Relaxed surfaces of Zr2CN (R-3m)

Miller indices refer to the conventional cell with roughly a = 3.3 Å, c = 16.1 Å. A slab's termination, or an adsorbate's site, needn't be the most stable one. Unless it was free, the lattice is the bulk crystal's, which may come from another functional.

A (10-14) slab (7 C, 7 N and 14 Zr atoms), relaxed in r2SCAN:
28
Lattice="3.288 0 0 0 6.5786 0 0 0 28.9694" pbc="T T F"
N 1.644 1.658 7.536
C 1.644 4.923 7.51
Zr 0 3.3 7.631
Zr 0 6.577 7.603
N 0 3.295 9.778
C 0 6.578 9.802
Zr 1.644 1.624 9.862
Zr 1.644 4.961 9.861
Zr 0 0.015 12.14
C 1.644 1.647 12.181
Zr 0 3.273 12.158
N 1.644 4.932 12.183
Zr 1.644 1.651 14.472
C 0 3.287 14.485
Zr 1.644 4.922 14.497
N 0 6.576 14.485
N 1.644 1.641 16.787
Zr 0 3.3 16.811
C 1.644 4.926 16.788
Zr 0 6.559 16.829
Zr 1.644 1.613 19.109
Zr 1.644 4.949 19.108
N 0 3.279 19.192
C 0 6.574 19.167
Zr 0 3.274 21.339
N 1.644 4.915 21.433
Zr 0 6.575 21.366
C 1.644 1.651 21.459

A (10-17) slab (14 C, 14 N and 28 Zr atoms), relaxed in r2SCAN:
56
Lattice="6.576 0 0 -1.644 8.5445 0 0 0 27.5329" pbc="T T F"
N 0.002 4.731 7.677
Zr 1.557 3.404 8.033
Zr 5.021 3.405 8.036
C 3.289 1.853 8.406
C 0.001 1.876 8.454
Zr 1.658 0.344 8.993
Zr 4.921 0.341 8.993
N 1.658 7.341 9.341
N 4.916 7.332 9.326
Zr -0.002 5.726 9.554
Zr 3.292 5.794 9.778
C 1.643 4.113 10.148
C 4.935 4.119 10.151
Zr 3.285 2.59 10.638
Zr 0.001 2.567 10.69
N 4.929 0.947 11.047
N 1.65 0.943 11.056
Zr 1.63 7.893 11.585
Zr 4.95 7.888 11.586
C 3.29 6.324 11.946
C 0 6.32 11.961
Zr 1.634 4.768 12.407
Zr 4.945 4.765 12.389
N 0 3.181 12.891
N 3.289 3.178 12.854
Zr 1.644 1.568 13.306
Zr 4.928 1.582 13.341
C 3.289 0.001 13.767
C 6.575 -0.001 13.766
Zr 0 6.977 14.227
Zr 3.292 6.962 14.191
N 1.644 5.363 14.642
N 4.931 5.366 14.679
Zr 0.01 3.777 15.126
Zr 3.275 3.78 15.143
C 1.644 2.225 15.572
C 4.93 2.221 15.587
Zr 0.014 0.651 15.948
Zr 3.27 0.657 15.946
N -0.006 7.601 16.477
N 3.291 7.597 16.486
Zr 1.643 5.977 16.843
Zr 4.935 5.955 16.894
C 0.001 4.431 17.385
C 3.285 4.426 17.382
Zr 4.928 2.751 17.755
Zr 1.646 2.819 17.979
N -0.014 1.204 18.192
N 3.304 1.212 18.207
Zr -0.014 8.201 18.54
Zr 3.299 8.203 18.54
C 1.643 6.669 19.079
C 4.931 6.692 19.127
Zr 0.087 5.14 19.5
Zr 3.199 5.139 19.497
N 1.642 3.814 19.856
